Relaxed structures from a DFT study of these cases:
- an O vacancy with added H near the interface of amorphous HfO2 on amorphous In2O3
- an O vacancy near the interface of amorphous HfO2 on amorphous In2O3

They can include metastable forms and reference structures, such as a clean host or a free molecule. Learned potentials proposed many of the starting structures, and made any amorphous part.

A periodic cell (HHf40In52O157, charge +1), relaxed in r2SCAN:
250
Lattice="11 0 0 0 11 0 0 0 26.2338" pbc="T T T"
O 9.517 7.148 0.237
Hf 7.699 8.16 0.203
O 5.881 9.489 0.157
Hf 5.524 5.541 0.306
O 10.992 4.597 0.38
O 3.861 6.537 0.528
O 1.049 0.84 0.552
In 1.793 5.731 0.622
In 9.832 0.247 0.662
O 7.72 0.892 0.745
O 2.708 3.711 0.953
O 2.803 9.695 1.085
In 5.71 0.353 1.361
In 0.752 2.924 1.386
In 4.372 8.362 1.505
O 3.77 1.302 1.557
O 6.449 7.208 1.589
O 8.652 9.359 1.624
O 9.886 2.029 1.89
In 10.716 8.355 1.883
In 7.898 2.896 2.043
O 5.582 4.598 2.046
O 1.505 7.287 2.081
In 2.119 0.162 2.443
O 6.095 1.981 2.656
In 4.197 3.07 2.68
O 0.983 4.765 2.862
O 5.457 9.952 2.992
O 0.175 10.213 3.013
O 8.17 4.731 3.127
O 1.345 1.971 3.262
In 7.436 9.245 3.283
O 4.3 7.375 3.435
In 6.289 6.029 3.45
In 10.12 5.379 3.562
O 10.014 7.485 3.698
In 2.352 6.439 3.767
In 10.271 1.495 3.937
O 8.242 2.051 4.089
O 3.504 4.51 4.127
O 7.113 7.635 4.44
O 2.652 10.575 4.479
In 6.336 1.023 4.63
O 4.34 2.008 4.64
In 1.599 3.598 4.616
O 10.435 3.492 4.835
In 4.208 9.031 4.828
O 7.834 10.489 4.883
In 0.753 9.595 4.991
O 2.221 8.066 5.223
In 8.153 3.757 5.329
O 6.324 5.087 5.394
O 1.324 5.596 5.526
O 9.206 5.566 5.646
In 8.886 7.584 5.575
O 10.705 0.491 5.69
In 4.758 3.725 5.819
In 3.211 0.863 6.129
O 5.089 10.665 6.079
O 6.692 2.485 6.236
O 1.859 2.586 6.431
O 10.325 8.899 6.451
In 8.97 10.583 6.627
O 4.566 7.92 6.657
In 10.787 4.867 6.824
In 2.618 6.757 6.934
O 7.534 7.927 7.149
O 4.118 5.198 7.233
In 5.964 6.353 7.172
In 0.34 1.623 7.545
O 4.229 2.32 7.471
O 9.807 3.154 7.619
O 1.89 10.926 7.639
In 5.708 9.393 7.821
In 6.073 1.478 7.955
O 1.492 5.031 8.132
O 7.41 10.812 8.065
O 10.121 0.125 8.391
O 9.811 6.04 8.428
In 2.952 3.64 8.475
O 1.598 7.743 8.46
In 0.417 9.418 8.534
O 7.202 5.191 8.627
O 4.739 10.967 9.041
In 8.183 7.267 9.062
O 5.946 7.728 9.119
O 1.553 2.178 9.384
In 8.99 3.997 9.365
In 0.59 6.233 9.537
In 2.726 0.375 9.62
O 9.613 8.809 9.654
O 6.587 2.329 9.768
In 8.667 10.88 9.965
O 4.077 4.164 10.12
In 6.091 4.38 10.204
O 10.627 4.605 10.534
O 1.384 10.007 10.47
O 9.468 1.899 10.619
In 5.598 0.816 10.928
O 6.769 10.058 10.913
In 0.468 2.75 11.132
O 7.901 7.31 11.222
In 5.73 7.996 11.16
O 7.93 4.32 11.315
O 3.635 7.373 11.293
O 0.559 7.156 11.402
O 3.62 1.051 11.466
In 3.661 5.315 11.827
O 5.725 5.825 11.811
In 9.724 8.239 11.752
In 2.091 8.612 11.815
O 1.845 4.383 11.9
O 9.141 10.275 12.026
In 8.393 2.581 12.355
O 6.772 1.286 12.583
In 0.084 5.398 12.594
O 0.996 1.457 12.816
In 7.642 5.85 12.806
O 10.286 3.546 13.027
In 3.067 2.125 13.156
O 5.862 8.776 13.155
In 7.283 10.329 13.163
O 4.402 3.717 13.304
In 10.609 10.916 13.284
O 9.512 6.743 13.396
O 0.222 8.936 13.378
O 3.101 8.831 13.65
O 9.264 1.47 14.026
O 7.292 3.732 14.23
H 1.525 7.147 14.205
O 1.678 3.565 14.363
O 0.96 6.372 14.392
O 6.497 6.277 14.578
Hf 4.763 7.999 14.631
O 3.686 0.686 14.721
Hf 0.095 2.45 14.678
O 3.912 6.112 14.669
O 8.735 9.314 14.684
Hf 5.423 4.403 14.87
In 2.26 10.091 15.048
Hf 10.321 8.039 15.105
O 0.547 0.335 15.208
O 6.917 0.433 15.17
Hf 2.353 5.072 15.405
Hf 8.001 2.264 15.56
O 9.755 3.606 15.7
O 1.173 8.419 15.866
O 6.285 8.546 15.858
O 3.662 3.683 16.026
Hf 5.033 0.876 16.21
O 5.962 2.678 16.237
O 9.186 6.519 16.187
O 3.683 8.855 16.292
Hf 7.16 6.893 16.513
Hf 8.039 10.127 16.484
O 9.149 0.882 16.587
O 0.889 2.31 16.674
O 5.701 5.41 16.788
O 10.039 9.447 16.887
O 1.681 5.027 17.236
Hf 9.406 4.741 17.291
Hf 0.053 0.635 17.441
O 6.148 10.719 17.441
O 8.042 3.262 17.469
O 3.626 1.101 17.616
Hf 2.562 3.024 17.722
Hf 2.223 8.38 17.658
O 7.855 8.389 17.784
O 1.52 10.255 17.927
Hf 6.275 4.025 18.07
O 0.432 7.382 18.167
O 7.688 5.647 18.269
O 4.449 3.346 18.586
O 10.607 4.42 18.782
Hf 9.836 8.624 18.798
O 8.406 10.449 18.77
O 10.1 1.532 19.048
O 1.522 1.629 19.015
O 2.946 6.628 19.099
Hf 6.512 9.714 19.125
O 3.224 9.123 19.346
Hf 1.098 5.819 19.39
O 5.809 7.857 19.361
Hf 2.958 0.159 19.457
O 2.166 3.948 19.591
O 9.058 7.201 19.93
O 5.005 10.833 19.903
O 6.124 4.495 20.093
Hf 0.241 2.899 20.158
O 10.467 9.881 20.212
Hf 7.147 6.429 20.255
Hf 8.926 0.602 20.424
Hf 3.98 7.596 20.488
O 7.209 1.814 20.585
Hf 4.128 3.595 20.559
O 0.542 7.378 20.697
O 3.622 1.686 20.849
O 7.197 10.229 21.038
O 0.281 4.883 21.174
O 1.895 10.744 21.233
O 9.585 2.479 21.336
O 8.443 5.122 21.264
O 5.459 6.661 21.492
Hf 5.673 0.765 21.605
Hf 0.839 9.085 21.738
Hf 7.473 3.487 21.842
O 3.235 4.8 21.878
Hf 9.896 6.516 21.867
O 1.099 2.464 21.981
O 7.793 7.579 21.985
O 2.785 8.016 22.023
O 5.392 2.836 22.149
O 9.334 0.114 22.36
O 10.008 8.516 22.624
O 4.25 10.905 22.71
Hf 2.48 1.054 22.831
Hf 8.052 9.554 22.877
Hf 1.325 4.432 23.019
O 6.459 4.801 23.147
O 0.626 6.429 23.222
Hf 10.229 1.77 23.306
Hf 6.506 6.812 23.404
O 6.788 0.324 23.473
O 8.217 2.771 23.513
Hf 4.441 4.433 23.6
O 6.155 8.841 23.583
O 2.994 2.856 23.75
O 0.811 0.597 23.829
O 1.161 9.028 23.802
O 9.177 6.278 23.873
O 10.757 3.657 23.985
O 4.587 6.456 23.99
Hf 2.629 7.316 24.023
O 2.535 5.233 24.451
Hf 5.033 10.29 24.537
Hf 10.473 7.873 24.691
O 3.143 0.46 24.848
O 8.57 8.996 24.77
O 3.518 8.939 24.874
O 9.358 1.1 25.021
Hf 7.441 1.789 25.128
In 9.399 4.777 25.332
O 6.912 6.54 25.406
O 5.491 1.147 25.549
O 4.989 3.91 25.469
O 1.279 7.359 25.595
Hf 1.783 10.111 25.56
In 3.554 2.275 25.854
O 7.86 3.59 26.175
O 10.871 9.499 26.204

A periodic cell (HHf40In52O157, charge +3), relaxed in r2SCAN:
250
Lattice="11 0 0 0 11 0 0 0 26.2338" pbc="T T T"
Hf 7.711 8.114 0.227
Hf 5.698 5.412 0.334
O 9.532 7.158 0.276
O 5.789 9.425 0.295
O 10.972 4.57 0.394
In 1.837 5.647 0.5
O 3.967 6.358 0.459
O 1.015 0.848 0.566
In 9.797 0.225 0.678
O 7.69 0.897 0.758
O 2.69 3.664 0.975
O 2.731 9.716 1.085
In 4.152 8.237 1.288
In 5.683 0.319 1.412
In 0.719 2.905 1.404
O 3.747 1.276 1.59
O 6.601 7.043 1.576
O 8.654 9.379 1.631
O 9.862 2 1.93
In 10.776 8.308 1.851
O 1.612 7.237 1.986
In 7.875 2.868 2.06
O 5.592 4.558 2.12
In 2.085 0.169 2.454
O 6.071 1.986 2.666
In 4.179 3.058 2.693
O 0.961 4.75 2.887
O 0.199 10.153 3.027
O 8.176 4.693 3.172
O 1.313 1.962 3.3
O 4.316 7.473 3.313
In 7.503 9.278 3.312
O 5.605 10.198 3.276
In 6.314 6.043 3.446
In 10.114 5.368 3.576
In 2.372 6.424 3.723
O 10.063 7.476 3.694
In 10.248 1.497 3.979
O 8.217 2.016 4.111
O 3.487 4.535 4.131
O 7.136 7.652 4.435
O 2.653 10.582 4.511
In 6.308 0.973 4.61
In 1.582 3.608 4.628
O 4.298 2.03 4.657
In 4.237 9.07 4.773
O 10.412 3.482 4.885
O 7.9 10.47 4.95
In 0.762 9.57 4.993
O 2.248 8.048 5.171
In 8.124 3.756 5.309
O 6.309 5.114 5.394
O 1.294 5.608 5.523
In 8.903 7.587 5.572
O 10.723 0.482 5.716
O 9.186 5.568 5.655
In 4.752 3.742 5.816
In 3.186 0.888 6.147
O 6.656 2.492 6.216
O 5.079 10.728 6.152
O 1.833 2.615 6.457
O 10.345 8.886 6.453
O 4.575 7.964 6.603
In 8.994 10.565 6.671
In 10.765 4.86 6.83
In 2.594 6.764 6.902
In 5.954 6.4 7.142
O 7.549 7.95 7.143
O 4.104 5.238 7.209
O 4.204 2.355 7.476
In 0.32 1.635 7.563
O 9.795 3.162 7.661
O 1.888 10.958 7.671
In 5.679 9.438 7.816
In 6.041 1.488 7.933
O 1.466 5.054 8.134
O 7.404 10.84 8.074
O 10.12 0.126 8.42
O 9.782 6.025 8.444
O 1.566 7.737 8.426
In 2.903 3.65 8.459
O 7.181 5.242 8.591
In 0.446 9.44 8.581
O 4.716 0.012 9.069
In 8.171 7.287 9.052
O 5.905 7.79 9.087
O 1.497 2.201 9.39
In 8.985 4.018 9.405
In 0.553 6.249 9.544
In 2.713 0.436 9.665
O 6.55 2.39 9.721
O 9.633 8.801 9.65
In 8.642 10.921 9.971
O 4.046 4.23 10.069
In 6.066 4.438 10.152
O 1.437 9.999 10.467
O 9.385 1.964 10.6
O 10.634 4.62 10.572
In 5.563 0.917 10.938
O 6.741 10.158 10.899
In 5.703 8.088 11.125
In 0.393 2.731 11.157
O 7.845 7.382 11.178
O 7.877 4.384 11.313
O 3.585 7.455 11.264
O 3.596 1.3 11.431
O 0.549 7.115 11.427
In 3.597 5.418 11.715
O 5.682 5.917 11.693
In 9.69 8.244 11.759
In 2.014 8.617 11.911
O 1.878 4.251 11.957
O 9.149 10.307 11.974
In 8.364 2.672 12.397
O 6.739 1.382 12.577
In 0.068 5.41 12.701
O 0.923 1.457 12.844
In 7.502 5.944 12.798
O 10.261 3.551 13.028
In 2.952 2.465 13.083
O 5.951 8.834 13.128
In 7.322 10.434 13.151
O 0.266 8.953 13.311
O 4.208 4.2 13.447
O 9.398 6.769 13.35
In 10.483 10.884 13.418
O 3.216 8.959 13.596
O 9.199 1.49 14.027
O 7.258 3.756 14.267
O 1.606 3.67 14.471
O 0.75 6.361 14.525
O 3.65 1.086 14.608
O 6.082 6.323 14.573
O 8.914 9.422 14.607
Hf 0.082 2.459 14.696
Hf 4.867 8.26 14.672
In 2.347 10.367 14.856
Hf 5.426 4.306 14.997
O 6.911 0.37 15.14
Hf 10.515 8.018 15.083
O 0.532 0.364 15.228
Hf 2.136 5.275 15.51
Hf 7.962 2.21 15.609
O 9.703 3.559 15.698
O 1.375 8.63 15.77
O 6.5 8.599 15.803
O 4.088 9.722 15.985
O 3.616 3.971 16.114
O 3.548 6.911 16.088
Hf 4.965 0.642 16.173
O 9.149 6.479 16.155
O 5.924 2.614 16.259
Hf 8.111 10.065 16.466
O 9.161 0.848 16.59
H 4.19 6.392 16.625
Hf 7.216 6.881 16.563
O 0.884 2.299 16.697
O 5.739 5.385 16.834
O 10.085 9.353 16.881
O 1.409 4.977 17.247
Hf 9.425 4.699 17.291
Hf 0.074 0.628 17.468
O 8.057 3.21 17.501
O 6.29 10.757 17.486
O 3.613 1.121 17.588
Hf 2.219 8.352 17.554
Hf 2.58 3.011 17.691
O 7.895 8.348 17.802
O 1.499 10.221 17.98
Hf 6.299 3.952 18.11
O 0.522 7.407 18.083
O 7.714 5.608 18.277
O 4.455 3.321 18.599
Hf 9.898 8.625 18.847
O 8.5 10.375 18.809
O 10.531 4.414 18.862
O 1.531 1.605 19.025
O 10.097 1.52 19.064
O 2.953 6.569 19.086
O 3.352 9.097 19.132
Hf 6.569 9.698 19.133
O 5.845 7.827 19.292
Hf 2.971 0.128 19.422
Hf 1.091 5.788 19.376
O 2.16 3.939 19.553
O 9.049 7.212 19.94
O 5.021 10.784 19.925
O 6.145 4.455 20.113
Hf 0.241 2.88 20.155
Hf 7.158 6.407 20.25
O 10.496 9.902 20.269
Hf 3.991 7.615 20.402
Hf 8.944 0.583 20.459
O 7.22 1.8 20.612
Hf 4.135 3.569 20.564
O 0.493 7.404 20.603
O 3.644 1.658 20.848
O 7.219 10.222 21.061
O 0.306 4.879 21.179
O 1.952 10.694 21.21
O 8.455 5.11 21.278
O 9.596 2.458 21.37
O 5.443 6.669 21.426
Hf 5.678 0.748 21.608
Hf 0.843 9.07 21.726
Hf 7.476 3.483 21.863
O 3.224 4.747 21.891
Hf 9.905 6.503 21.866
O 2.782 8.028 21.942
O 1.113 2.441 21.977
O 7.781 7.555 22.012
O 5.394 2.821 22.17
O 9.331 0.104 22.406
O 10.006 8.494 22.632
O 4.264 10.892 22.741
Hf 2.49 1.039 22.816
Hf 8.063 9.535 22.904
Hf 1.341 4.409 23.001
O 6.437 4.815 23.14
O 0.704 6.453 23.14
Hf 10.234 1.759 23.328
Hf 6.41 6.836 23.366
O 6.795 0.34 23.518
O 8.224 2.821 23.569
Hf 4.433 4.407 23.607
O 6.152 8.861 23.623
O 0.82 0.58 23.836
O 2.993 2.83 23.762
O 1.165 9.028 23.793
O 9.289 6.245 23.904
O 4.506 6.459 23.87
O 10.787 3.637 23.994
Hf 2.598 7.308 23.96
O 2.513 5.212 24.478
Hf 5.011 10.285 24.563
Hf 10.47 7.859 24.694
O 8.582 8.989 24.795
O 3.138 0.45 24.853
O 3.499 8.904 24.924
O 9.345 1.131 25.059
Hf 7.409 1.773 25.13
In 9.396 4.701 25.31
O 6.895 6.562 25.345
O 5.005 3.852 25.465
Hf 1.742 10.136 25.527
O 5.474 1.099 25.597
O 1.27 7.325 25.573
In 3.546 2.25 25.867
O 7.767 3.658 26.221
O 10.868 9.494 26.217

A periodic cell (HHf40In52O157, charge +3), relaxed in r2SCAN:
250
Lattice="11 0 0 0 11 0 0 0 26.2338" pbc="T T T"
Hf 7.721 8.148 0.214
Hf 5.557 5.504 0.295
O 9.525 7.189 0.291
O 5.827 9.497 0.254
O 10.956 4.577 0.377
O 3.86 6.459 0.507
O 1.037 0.856 0.568
In 1.78 5.685 0.55
In 9.82 0.244 0.663
O 7.707 0.897 0.754
O 2.682 3.691 0.985
O 2.758 9.694 1.122
In 5.692 0.375 1.381
In 0.717 2.921 1.399
In 4.287 8.31 1.358
O 3.745 1.294 1.58
O 6.452 7.212 1.59
O 8.65 9.389 1.644
O 9.868 2.016 1.913
In 10.718 8.351 1.873
In 7.885 2.892 2.019
O 1.486 7.239 2.044
O 5.557 4.636 2.076
In 2.085 0.181 2.45
O 6.06 2.05 2.636
In 4.161 3.102 2.658
O 0.919 4.745 2.877
O 0.163 10.207 3.042
O 8.157 4.728 3.147
O 5.569 10.213 3.225
O 1.304 1.972 3.308
In 7.461 9.286 3.298
In 6.289 6.073 3.426
O 4.271 7.49 3.368
In 10.097 5.41 3.578
In 2.342 6.457 3.736
O 10.003 7.515 3.722
In 10.236 1.5 3.958
O 8.203 2.026 4.072
O 3.455 4.554 4.115
O 7.088 7.672 4.44
O 2.621 10.598 4.511
In 6.282 0.996 4.571
O 4.279 2.045 4.625
In 1.551 3.628 4.618
In 4.197 9.089 4.796
O 10.377 3.492 4.894
O 7.849 10.485 4.943
In 0.721 9.599 5.002
O 2.198 8.079 5.196
In 8.101 3.771 5.265
O 6.289 5.129 5.378
O 1.247 5.625 5.51
In 8.856 7.609 5.578
O 10.677 0.511 5.722
O 9.149 5.587 5.659
In 4.733 3.759 5.777
In 3.162 0.91 6.123
O 5.049 10.732 6.126
O 6.645 2.5 6.187
O 1.803 2.649 6.463
O 10.294 8.921 6.468
O 4.531 7.976 6.627
In 8.942 10.602 6.665
In 10.719 4.87 6.829
In 2.545 6.787 6.903
In 5.912 6.402 7.14
O 7.502 7.955 7.144
O 4.056 5.252 7.158
O 4.187 2.367 7.435
In 0.277 1.655 7.554
O 1.842 10.985 7.64
O 9.771 3.185 7.698
In 5.643 9.454 7.805
In 6.022 1.516 7.91
O 1.422 5.095 8.127
O 7.367 10.86 8.088
O 10.067 0.158 8.425
In 2.844 3.653 8.371
O 1.498 7.761 8.414
O 9.717 6.026 8.479
O 7.125 5.261 8.628
In 0.379 9.462 8.559
O 4.679 0.034 9.034
In 8.108 7.306 9.065
O 5.888 7.827 9.1
O 1.462 2.227 9.384
In 8.956 4.05 9.442
In 0.494 6.28 9.54
In 2.666 0.443 9.626
O 6.503 2.415 9.714
O 9.579 8.819 9.667
O 4.001 4.278 9.956
In 8.61 10.955 9.988
In 6.02 4.442 10.195
O 1.346 10.054 10.429
O 9.324 2.01 10.632
O 10.657 4.618 10.591
In 5.503 0.94 10.898
O 6.681 10.206 10.93
O 3.529 7.641 11.061
In 5.653 8.17 11.128
In 0.355 2.719 11.157
O 7.784 7.417 11.193
O 3.535 1.258 11.405
O 7.819 4.432 11.373
In 3.469 5.621 11.418
O 0.555 7.122 11.433
O 5.534 5.941 11.706
In 9.653 8.277 11.768
In 1.959 8.707 11.884
O 1.99 4.376 12.043
O 9.067 10.351 11.998
In 8.344 2.72 12.464
O 6.624 1.476 12.585
In 0.092 5.446 12.744
O 0.917 1.467 12.824
In 7.422 6.04 12.805
H 5.479 2.732 13.009
O 10.287 3.58 13.026
In 2.926 2.413 13.084
O 5.934 8.766 13.148
O 4.797 3.429 13.242
O 0.211 8.973 13.248
In 7.217 10.45 13.153
O 9.379 6.785 13.338
O 3.227 9.024 13.527
In 10.393 10.875 13.493
O 9.203 1.524 14.043
O 1.685 3.701 14.441
O 7.35 3.668 14.356
O 6.054 6.225 14.534
O 3.672 1.028 14.628
O 0.686 6.296 14.638
O 8.898 9.414 14.599
Hf 0.134 2.524 14.679
Hf 4.771 8.202 14.725
In 2.316 10.413 14.773
O 6.92 0.333 15.14
Hf 5.516 4.226 15.059
Hf 10.463 7.978 15.079
O 0.527 0.441 15.212
Hf 2.235 5.359 15.582
O 1.269 8.747 15.64
Hf 8.018 2.155 15.683
O 9.748 3.532 15.753
O 6.449 8.534 15.798
O 3.688 3.938 15.924
O 3.432 7.002 15.863
O 3.98 9.666 16.061
Hf 4.983 0.607 16.198
O 9.103 6.436 16.169
O 5.975 2.542 16.328
Hf 8.123 9.989 16.478
O 9.199 0.751 16.604
Hf 7.181 6.844 16.603
O 0.95 2.354 16.68
O 5.874 5.257 16.835
O 10.043 9.152 16.866
Hf 9.417 4.686 17.332
Hf 2.358 8.456 17.283
O 1.698 4.972 17.373
Hf 0.146 0.696 17.455
O 6.306 10.698 17.494
O 3.697 1.123 17.63
O 8.12 3.146 17.573
Hf 2.625 3 17.724
O 7.847 8.305 17.823
O 1.575 10.289 17.826
O 0.778 7.41 18.057
Hf 6.369 3.901 18.184
O 7.746 5.569 18.351
O 4.467 3.408 18.566
O 10.642 4.439 18.811
O 8.567 10.31 18.805
Hf 10.038 8.57 18.869
O 10.12 1.539 19.045
O 1.551 1.574 18.989
O 3.246 8.966 19.097
Hf 6.626 9.634 19.139
O 5.865 7.787 19.336
Hf 2.98 0.055 19.398
Hf 1.246 5.798 19.394
O 3.19 6.226 19.523
O 2.167 3.833 19.615
O 9.081 7.216 19.942
O 4.993 10.625 19.945
Hf 0.264 2.89 20.15
O 6.16 4.451 20.168
O 10.595 9.912 20.235
Hf 7.18 6.404 20.288
Hf 8.967 0.575 20.423
Hf 4.052 7.636 20.489
O 7.223 1.79 20.559
Hf 4.13 3.612 20.552
O 0.513 7.427 20.567
O 3.724 1.647 20.763
O 7.244 10.223 21.043
O 0.342 4.89 21.174
O 2.003 10.685 21.207
O 9.604 2.46 21.349
O 8.483 5.103 21.302
O 5.495 6.671 21.52
Hf 5.667 0.737 21.556
Hf 0.893 9.062 21.742
Hf 7.487 3.464 21.852
Hf 9.94 6.502 21.857
O 1.13 2.428 21.974
O 3.235 4.699 21.963
O 7.822 7.562 22.017
O 2.803 8.023 22.02
O 5.403 2.808 22.171
O 9.355 0.096 22.362
O 10.04 8.502 22.626
O 4.279 10.907 22.733
Hf 2.502 1.036 22.824
Hf 8.075 9.541 22.889
Hf 1.358 4.415 23.017
O 6.481 4.78 23.179
O 0.701 6.452 23.159
Hf 10.252 1.746 23.302
Hf 6.495 6.803 23.409
O 6.809 0.316 23.49
O 8.249 2.784 23.542
Hf 4.468 4.378 23.617
O 6.176 8.832 23.634
O 0.837 0.563 23.817
O 3.002 2.811 23.796
O 1.186 9.019 23.817
O 9.264 6.262 23.901
O 10.793 3.621 23.984
O 4.587 6.413 23.999
Hf 2.64 7.293 24.013
O 2.518 5.212 24.496
Hf 5.038 10.292 24.545
Hf 10.482 7.868 24.693
O 8.592 8.997 24.789
O 3.149 0.427 24.863
O 3.535 8.902 24.933
O 9.364 1.086 25.025
Hf 7.437 1.753 25.108
In 9.393 4.686 25.274
O 6.932 6.538 25.414
O 4.978 3.871 25.509
O 5.486 1.13 25.562
O 1.274 7.345 25.589
Hf 1.779 10.1 25.552
In 3.525 2.249 25.867
O 7.828 3.591 26.179
O 10.879 9.508 26.225

A periodic cell (HHf40In52O157, charge +3), relaxed in r2SCAN:
250
Lattice="11 0 0 0 11 0 0 0 26.2338" pbc="T T T"
O 10.862 9.508 0
Hf 7.711 8.148 0.224
Hf 5.588 5.493 0.324
O 9.518 7.168 0.276
O 5.82 9.485 0.262
O 10.959 4.592 0.406
O 3.885 6.447 0.506
O 1.031 0.853 0.58
In 1.796 5.69 0.553
In 9.81 0.246 0.678
O 7.701 0.905 0.772
O 2.688 3.692 0.994
O 2.758 9.701 1.122
In 5.693 0.364 1.4
In 0.724 2.923 1.408
In 4.27 8.302 1.362
O 3.752 1.295 1.596
O 6.483 7.184 1.602
O 8.654 9.383 1.645
O 9.87 2.019 1.924
In 10.735 8.342 1.873
In 7.886 2.89 2.047
O 1.519 7.246 2.045
O 5.571 4.619 2.1
In 2.092 0.178 2.46
O 6.069 2.033 2.659
In 4.175 3.092 2.686
O 0.95 4.75 2.89
O 0.18 10.19 3.042
O 8.166 4.721 3.159
O 5.585 10.199 3.237
O 1.316 1.971 3.305
In 7.476 9.273 3.308
In 6.303 6.06 3.449
O 4.29 7.48 3.365
In 10.109 5.386 3.576
In 2.357 6.448 3.742
O 10.015 7.493 3.706
In 10.249 1.5 3.967
O 8.216 2.027 4.098
O 3.482 4.548 4.138
O 7.107 7.662 4.453
O 2.649 10.59 4.508
In 6.303 0.985 4.594
O 4.3 2.037 4.649
In 1.577 3.617 4.628
In 4.221 9.079 4.801
O 10.403 3.49 4.884
O 7.879 10.477 4.941
In 0.754 9.592 5
O 2.228 8.069 5.202
In 8.119 3.761 5.301
O 6.306 5.112 5.396
O 1.286 5.618 5.521
In 8.887 7.595 5.573
O 10.708 0.495 5.713
O 9.175 5.575 5.66
In 4.747 3.742 5.815
In 3.184 0.898 6.133
O 5.077 10.722 6.141
O 6.655 2.488 6.212
O 1.831 2.618 6.451
O 10.332 8.899 6.457
O 4.568 7.953 6.613
In 8.979 10.583 6.661
In 10.76 4.863 6.825
In 2.595 6.762 6.906
O 7.539 7.95 7.146
O 4.101 5.228 7.213
In 5.947 6.383 7.159
O 4.197 2.35 7.481
In 0.315 1.641 7.551
O 1.875 10.952 7.634
O 9.795 3.166 7.663
In 5.684 9.415 7.816
In 6.035 1.475 7.922
O 1.468 5.047 8.122
O 7.398 10.829 8.078
O 10.111 0.135 8.406
O 9.8 6.027 8.447
O 1.581 7.738 8.433
In 2.909 3.653 8.476
In 0.431 9.43 8.537
O 7.191 5.213 8.601
In 8.184 7.278 9.034
O 4.708 10.978 9.037
O 5.891 7.74 9.074
O 1.495 2.196 9.385
In 8.991 4.023 9.403
In 0.581 6.239 9.544
In 2.702 0.415 9.614
O 9.639 8.808 9.622
O 6.522 2.349 9.73
In 8.642 10.899 9.965
O 4.039 4.261 10.08
In 6.063 4.399 10.16
O 1.412 9.999 10.419
O 9.38 1.941 10.604
O 10.647 4.617 10.571
In 5.559 0.829 10.912
O 6.716 10.054 10.874
In 0.367 2.711 11.142
O 7.91 7.374 11.143
In 5.706 8.034 11.114
O 7.892 4.331 11.307
O 3.591 1.228 11.383
O 0.605 7.116 11.421
O 3.603 7.452 11.42
O 5.729 5.895 11.69
In 9.755 8.263 11.719
In 3.652 5.404 11.795
O 1.901 4.253 11.939
In 2.02 8.676 11.893
O 9.129 10.294 11.967
In 8.329 2.603 12.405
O 6.754 1.244 12.532
In 0.124 5.403 12.689
In 7.632 5.953 12.704
O 0.92 1.447 12.84
In 2.949 2.429 12.965
O 10.246 3.563 13.018
O 5.947 8.671 13.134
In 7.281 10.307 13.142
O 4.362 3.975 13.322
O 9.505 6.795 13.314
O 0.26 8.978 13.291
In 10.438 10.883 13.44
O 3.244 9.336 13.467
O 9.208 1.478 14.047
O 7.244 3.479 14.214
O 1.652 3.674 14.424
O 6.662 6.053 14.562
O 0.697 6.249 14.627
Hf 4.646 8.286 14.59
O 8.821 9.345 14.584
O 3.608 1.19 14.711
Hf 0.067 2.529 14.664
In 2.259 10.489 14.829
Hf 5.552 4.322 14.872
O 3.826 6.463 14.863
O 6.868 0.298 15.147
Hf 10.47 7.935 15.061
O 0.472 0.444 15.261
H 3.464 2.825 15.444
Hf 2.265 5.306 15.406
Hf 7.937 2.142 15.643
O 9.662 3.545 15.717
O 1.377 8.592 15.651
O 6.259 8.47 15.812
O 3.618 3.648 15.965
O 3.846 9.645 16.103
Hf 4.952 0.636 16.242
O 9.177 6.466 16.206
O 5.909 2.555 16.285
Hf 8.081 9.993 16.44
Hf 7.145 6.821 16.481
O 9.129 0.766 16.615
O 0.864 2.427 16.704
O 5.699 5.314 16.748
O 10.054 9.207 16.809
Hf 9.371 4.702 17.308
O 1.909 5.117 17.327
Hf 0.025 0.79 17.478
O 8.023 3.186 17.521
Hf 2.182 8.658 17.466
O 6.26 10.713 17.494
O 3.626 1.135 17.665
Hf 2.522 3.056 17.817
O 7.834 8.343 17.759
O 1.439 10.377 17.916
Hf 6.258 3.958 18.081
O 0.689 7.494 18.151
O 7.651 5.601 18.263
O 4.394 3.419 18.587
O 10.682 4.482 18.735
Hf 9.903 8.616 18.812
O 8.53 10.349 18.8
O 1.488 1.645 19.042
O 10.041 1.624 19.063
Hf 6.595 9.676 19.141
O 3.219 9.076 19.199
Hf 1.219 5.859 19.413
O 5.848 7.844 19.366
Hf 2.972 0.161 19.487
O 3.157 6.319 19.54
O 2.13 3.911 19.67
O 9.066 7.196 19.9
O 4.998 10.717 19.956
O 6.134 4.464 20.112
Hf 0.212 2.956 20.198
Hf 7.153 6.406 20.244
O 10.53 9.902 20.229
Hf 8.943 0.592 20.451
Hf 4.047 7.681 20.538
O 7.215 1.802 20.604
Hf 4.129 3.662 20.578
O 0.52 7.407 20.664
O 3.678 1.698 20.809
O 7.236 10.243 21.05
O 0.28 4.906 21.187
O 1.941 10.741 21.244
O 8.446 5.121 21.281
O 9.576 2.486 21.384
O 5.484 6.654 21.508
Hf 5.668 0.768 21.599
Hf 0.849 9.091 21.75
Hf 7.471 3.485 21.864
Hf 9.903 6.524 21.863
O 1.095 2.463 22.006
O 3.208 4.73 21.983
O 7.806 7.582 21.991
O 2.788 8.065 22.05
O 5.387 2.842 22.173
O 9.348 0.113 22.383
O 10.015 8.519 22.638
O 4.253 10.927 22.744
Hf 2.477 1.067 22.86
Hf 8.06 9.552 22.896
Hf 1.328 4.441 23.046
O 6.463 4.793 23.191
O 0.654 6.45 23.21
Hf 10.229 1.773 23.335
Hf 6.496 6.812 23.399
O 6.788 0.332 23.496
O 8.219 2.792 23.554
Hf 4.447 4.411 23.64
O 6.158 8.845 23.619
O 2.987 2.837 23.819
O 1.159 9.039 23.825
O 0.816 0.596 23.859
O 9.211 6.277 23.893
O 10.763 3.65 24.017
O 4.571 6.445 23.975
Hf 2.628 7.319 24.025
O 2.509 5.233 24.517
Hf 5.024 10.299 24.552
Hf 10.472 7.874 24.698
O 8.575 9.003 24.795
O 3.139 0.441 24.878
O 3.522 8.918 24.94
O 9.342 1.107 25.049
Hf 7.422 1.783 25.136
In 9.384 4.745 25.321
O 6.914 6.554 25.409
O 4.986 3.877 25.515
O 5.481 1.127 25.579
O 1.271 7.37 25.607
Hf 1.761 10.115 25.565
In 3.533 2.256 25.886
O 7.815 3.62 26.205
